Relaxed surfaces of ScNi4P2 (P42/mnm)

Miller indices refer to the conventional cell with roughly a = 6.9 Å, c = 3.6 Å. A slab's termination, or an adsorbate's site, needn't be the most stable one. Unless it was free, the lattice is the bulk crystal's, which may come from another functional.

A (211) slab (40 Ni, 20 P and 10 Sc atoms), relaxed in r2SCAN:
70
Lattice="7.7589 0 0 -3.1878 9.3349 0 0 0 25.7275" pbc="T T F"
P 3.981 1.583 7.579
Ni 1.825 8.981 7.595
P 0.137 1.339 7.831
Ni 3.189 6.795 7.987
Ni 1.994 2.439 8.066
Sc 4.48 4.188 8.274
Ni 1.648 4.954 8.338
Sc -0.914 8.95 8.309
Ni -0.272 3.446 8.356
P 1.104 7.11 8.393
Ni -0.676 5.883 8.466
Ni 5.874 1.644 8.762
P 5.176 6.865 8.757
Ni 4.071 8.886 8.902
Ni 3.551 1.698 9.82
P 2.389 3.643 9.901
Ni 1.7 8.867 9.998
P 6.245 3.375 10.152
Ni 0.358 4.582 10.43
Ni 5.795 5.555 10.518
Sc 2.952 6.34 10.516
Ni 0.144 7.073 10.519
Sc 0.685 1.656 10.57
Ni -2.21 8.039 10.707
P -0.328 9.237 10.947
Ni 4.252 3.751 11.107
P 3.568 8.977 11.156
Ni 5.598 1.58 11.305
Ni 1.941 3.81 12.099
P 0.817 5.782 12.232
Ni 3.269 1.664 12.313
P 4.704 5.485 12.481
Ni -1.181 6.691 12.659
Ni 4.232 7.659 12.843
Sc -0.902 3.754 12.864
Sc 1.383 8.421 12.864
Ni -1.466 9.183 12.885
Ni 7.136 0.816 13.069
P 1.25 2.022 13.247
Ni 2.685 5.844 13.415
P 5.138 1.726 13.496
Ni 4.014 3.698 13.628
Ni 0.356 5.928 14.423
Ni 1.702 3.757 14.62
P -0.802 7.866 14.572
P 3.095 7.606 14.781
Ni -2.783 8.803 15.021
Ni 5.81 0.435 15.208
Sc 3.002 1.168 15.212
Ni 0.159 1.953 15.21
Sc 5.27 5.852 15.158
Ni 5.596 2.926 15.298
P -0.29 4.132 15.576
Ni 1.067 7.976 15.729
P 3.566 3.865 15.827
Ni 2.404 5.81 15.907
Ni -1.305 7.957 16.826
P 0.778 0.643 16.971
Ni 0.081 5.864 16.965
P 4.851 0.398 17.335
Ni 6.63 1.624 17.261
Ni 4.307 2.554 17.39
Ni 6.227 4.062 17.372
Sc 3.681 7.893 17.418
Sc 1.475 3.32 17.454
Ni 2.765 0.712 17.741
Ni 3.96 5.068 17.662
P -1.941 6.169 17.896
P 1.974 5.925 18.148
Ni 0.942 7.862 18.133

A (221) slab (48 Ni, 24 P and 12 Sc atoms), relaxed in r2SCAN with the first 30 atoms held:
84
Lattice="9.781 0 0 4.8905 8.5665 0 0 0 26.7117" pbc="T T F"
P 4.891 1.654 11.231
Sc 9.781 5.775 11.465
P 9.781 1.329 11.699
Ni 8.556 3.176 12.123
Ni 11.007 3.176 12.123
Ni 2.023 0.795 12.467
Ni 7.758 0.795 12.467
Ni 6.914 5.075 12.471
Ni 12.648 5.075 12.471
Sc 4.891 7.218 12.469
P 7.621 7.218 12.469
P 11.941 7.218 12.469
Ni 3.665 2.694 12.815
Ni 6.116 2.694 12.815
P 4.891 4.541 13.239
Sc 4.891 0.095 13.473
P 9.781 4.216 13.707
Ni 8.556 6.063 14.13
Ni 11.007 6.063 14.13
P 2.73 1.539 14.477
P 7.051 1.539 14.477
Sc 9.781 1.539 14.477
Ni 7.758 3.682 14.474
Ni 11.804 3.682 14.474
Ni 6.914 7.962 14.479
Ni 12.648 7.962 14.479
Ni 3.665 5.581 14.823
Ni 6.116 5.581 14.823
P 4.891 7.429 15.246
Sc 4.891 2.983 15.481
P 4.891 4.212 7.708
Sc 4.891 8.509 7.691
P 2.132 1.471 8.344
P 7.649 1.471 8.344
Ni 3.655 5.973 8.275
Ni 6.126 5.973 8.275
Sc 4.891 1.509 8.54
Ni 2.924 3.58 8.459
Ni 6.857 3.58 8.459
Ni 7.695 7.923 8.491
Ni 11.867 7.923 8.491
Ni 8.522 5.558 8.898
Ni 11.04 5.558 8.898
P 9.781 7.359 8.996
Sc 9.781 2.932 9.385
P 4.891 7.002 9.765
Ni 1.229 0.288 10.136
Ni 8.552 0.288 10.136
P 7.621 4.31 10.437
P 11.941 4.31 10.437
Ni 2.845 2.165 10.467
Ni 6.936 2.165 10.467
Sc 4.891 4.323 10.497
Ni 6.92 6.496 10.513
Ni 12.642 6.496 10.513
Ni 8.571 8.353 10.782
Ni 10.991 8.353 10.782
P 9.781 7.131 15.686
Ni 3.68 0.414 16.149
Ni 6.101 0.414 16.149
Ni 1.974 2.249 16.433
Ni 7.807 2.249 16.433
Ni 7.765 6.584 16.426
Ni 11.797 6.584 16.426
P 2.728 4.446 16.501
P 7.053 4.446 16.501
Sc 9.781 4.397 16.467
Ni 6.122 8.452 16.831
Ni 13.44 8.452 16.831
P 9.781 1.625 17.4
Sc 4.891 5.885 17.586
P 4.891 1.43 17.928
Ni 3.641 3.238 18.035
Ni 6.14 3.238 18.035
Ni 2.831 0.873 18.414
Ni 6.95 0.873 18.414
Sc 9.781 7.269 18.403
Ni 7.829 5.22 18.457
Ni 11.733 5.22 18.457
P 7.106 7.31 18.486
P 12.456 7.31 18.486
Ni 8.527 2.887 18.633
Ni 11.035 2.887 18.633
P 9.781 4.591 19.264

A (201) slab (40 Ni, 20 P and 10 Sc atoms), relaxed in r2SCAN:
70
Lattice="6.9162 0 0 0 9.8642 0 0 0 26.806" pbc="T T F"
Ni 5.804 0.57 7.672
P 5.432 2.722 7.701
Ni 6.426 7.954 7.717
Sc 6.816 5.099 8.002
P 1.537 7.402 7.97
Ni 0.564 2.187 8.363
Ni 1.116 9.638 8.39
Ni 4.066 4.158 8.705
Ni 4.629 6.665 8.761
P 4.872 8.88 8.852
Sc 3.465 1.375 9.091
P 1.956 3.681 9.09
Ni 2.305 5.872 9.363
Ni 2.866 8.33 9.467
Ni 6.365 0.548 10.006
Ni 5.772 2.984 9.992
P 5.361 5.192 10.194
Sc 6.903 7.547 10.335
P 1.563 0.004 10.495
Ni 1.2 2.231 10.719
Ni 0.581 4.678 10.693
Ni 4.603 9.145 11.099
Ni 3.995 6.699 11.173
P 4.979 1.504 11.449
Sc 3.434 3.846 11.535
P 1.918 6.165 11.663
Ni 2.903 0.98 11.971
Ni 2.294 8.37 11.964
Ni 6.364 3.026 12.396
Ni 5.757 5.49 12.377
P 5.382 7.705 12.638
Sc 0 0.159 12.795
P 1.532 2.492 12.931
Ni 1.17 4.706 13.17
Ni 0.564 7.163 13.205
Ni 4.628 1.811 13.636
Ni 4.022 9.218 13.601
P 4.99 4.025 13.875
Sc 3.458 6.358 14.011
P 1.924 8.677 14.168
Ni 2.299 1.027 14.429
Ni 2.906 3.491 14.41
Ni 6.361 5.537 14.835
Ni 5.752 8.012 14.842
P 5.376 0.352 15.143
Sc 6.892 2.671 15.271
P 1.521 5.013 15.357
Ni 0.537 9.682 15.632
Ni 1.145 7.237 15.707
Ni 4.039 1.84 16.113
Ni 4.658 4.286 16.087
P 5.021 6.514 16.311
Sc 3.445 8.834 16.471
P 1.903 1.325 16.612
Ni 2.314 3.533 16.813
Ni 2.907 5.969 16.8
Ni 6.324 8.052 17.339
Ni 5.763 0.645 17.443
P 5.414 2.836 17.716
Sc 0.007 5.142 17.715
P 1.414 7.501 17.954
Ni 1.171 9.717 18.045
Ni 0.608 2.359 18.101
Ni 4.022 4.33 18.443
Ni 4.574 6.744 18.416
Sc 3.358 1.418 18.804
P 4.995 8.98 18.836
P 1.974 3.795 19.105
Ni 2.345 5.948 19.134
Ni 2.967 8.427 19.089

A (110) slab (24 Ni, 12 P and 6 Sc atoms), relaxed in r2SCAN with the first 14 atoms held:
42
Lattice="3.5167 0 0 0 9.781 0 0 0 28.3461" pbc="T T F"
Sc 0 0 12.341
P 1.758 2.16 12.341
Sc 1.758 4.891 12.341
P 1.758 7.621 12.341
Ni 0 2.867 13.566
Ni 0 6.914 13.566
Ni 1.758 1.225 14.364
Ni 1.758 8.556 14.364
P 0 4.891 14.501
P 0 0 15.071
Ni 1.758 3.665 15.208
Ni 1.758 6.116 15.208
Ni 0 2.023 16.006
Ni 0 7.758 16.006
P 1.758 2.751 7.388
P 1.758 7.03 7.388
Sc 0 4.891 7.556
Sc 1.758 0 7.7
Ni 0 2.025 8.546
Ni 0 7.756 8.546
Ni 1.758 3.657 9.486
Ni 1.758 6.124 9.486
P 0 0 9.621
P 0 4.891 10.204
Ni 1.758 1.252 10.272
Ni 1.758 8.53 10.272
Ni 0 2.861 11.123
Ni 0 6.92 11.123
P 1.758 2.722 17.226
Sc 0 4.891 17.235
P 1.758 7.059 17.226
Sc 1.758 0 17.277
Ni 0 1.972 18.436
Ni 0 7.809 18.436
Ni 1.758 3.673 19.245
Ni 1.758 6.108 19.245
P 0 0 19.713
Ni 1.758 1.246 19.972
P 0 4.891 20.048
Ni 1.758 8.535 19.972
Ni 0 2.847 20.69
Ni 0 6.934 20.69

A (311) slab (48 Ni, 24 P and 12 Sc atoms), relaxed in r2SCAN with the first 30 atoms held:
84
Lattice="7.7589 0 0 2.9772 11.6736 0 0 0 25.4762" pbc="T T F"
Ni 2.683 7.684 10.597
Ni 1.726 1.711 11.238
Ni 7.151 2.697 11.223
P 1.256 3.917 11.164
Ni 4.012 5.617 11.219
P 6.984 9.901 11.273
Sc 4.571 0.953 11.381
Ni 7.416 0.195 11.524
P 5.136 3.678 11.489
Ni 8.108 7.963 11.543
Ni 4.969 10.882 11.539
P 3.104 9.662 11.598
Ni 1.677 5.896 12.165
Sc 5.263 8.052 12.31
Ni 8.848 10.209 12.455
P 7.421 6.443 13.022
P 2.413 0.753 13.13
Ni 7.891 4.236 13.095
Ni 5.557 5.223 13.08
Ni 2.418 8.142 13.076
Sc 2.977 3.478 13.238
P 3.542 6.204 13.346
Ni 8.157 1.734 13.396
Ni 5.822 2.72 13.381
Ni 6.514 10.488 13.401
P 6.292 0.514 13.455
Ni 7.842 8.421 14.022
Sc 3.669 10.578 14.167
Ni 4.277 1.061 14.312
P 5.827 8.968 14.879
P 7.511 10.588 7.463
P 2.414 4.881 7.558
Ni 5.673 9.342 7.562
Ni 9.648 11.32 7.646
Ni 7.924 8.438 7.689
P 3.73 10.213 7.705
Sc 2.987 7.534 7.756
P 6.331 4.692 7.877
Ni 8.196 5.834 7.855
Ni 3.463 3.005 7.96
Ni 5.952 6.882 7.955
Ni 4.77 0.854 8.535
Sc 8.443 3.092 8.653
Ni 4.317 5.178 8.705
Ni 0.907 0.175 9.244
P 2.767 1.394 9.235
Ni 5.641 3.11 9.272
P 8.586 7.351 9.418
Ni 6.233 10.86 9.399
P 6.715 1.159 9.509
Sc 9.117 10.04 9.643
Ni 1.987 5.443 9.72
P 4.695 7.126 9.748
Ni 6.552 8.38 9.745
Ni 4.231 9.332 9.666
Ni 3.286 3.371 10.349
Sc 6.859 5.527 10.479
Ni 3.98 7.724 14.88
Ni 8.542 10.673 14.902
P 8.575 3.27 15
Ni 6.32 6.752 14.972
Sc 9.147 5.975 15.121
Ni 1.965 1.316 15.241
Ni 6.528 4.275 15.232
Ni 4.188 5.234 15.228
P 9.712 8.755 15.192
P 4.667 3.032 15.294
Ni 6.226 10.942 15.948
Sc 6.903 1.399 16.038
Ni 2.681 3.613 16.302
Ni 4.612 9.254 16.684
Ni 4.108 1.511 16.767
Ni 10.121 10.299 16.754
Sc 7.625 8.521 16.874
P 4.236 11.437 16.872
P 6.9 5.745 17.003
Ni 5.007 6.824 17.008
Ni 2.698 7.768 16.977
Ni 8.043 3.771 17.053
P 8.137 11.264 17.067
P 3.218 5.602 17.337
Ni 1.624 1.786 17.49
Ni 8.906 6.062 17.631
Sc 5.164 3.902 17.663
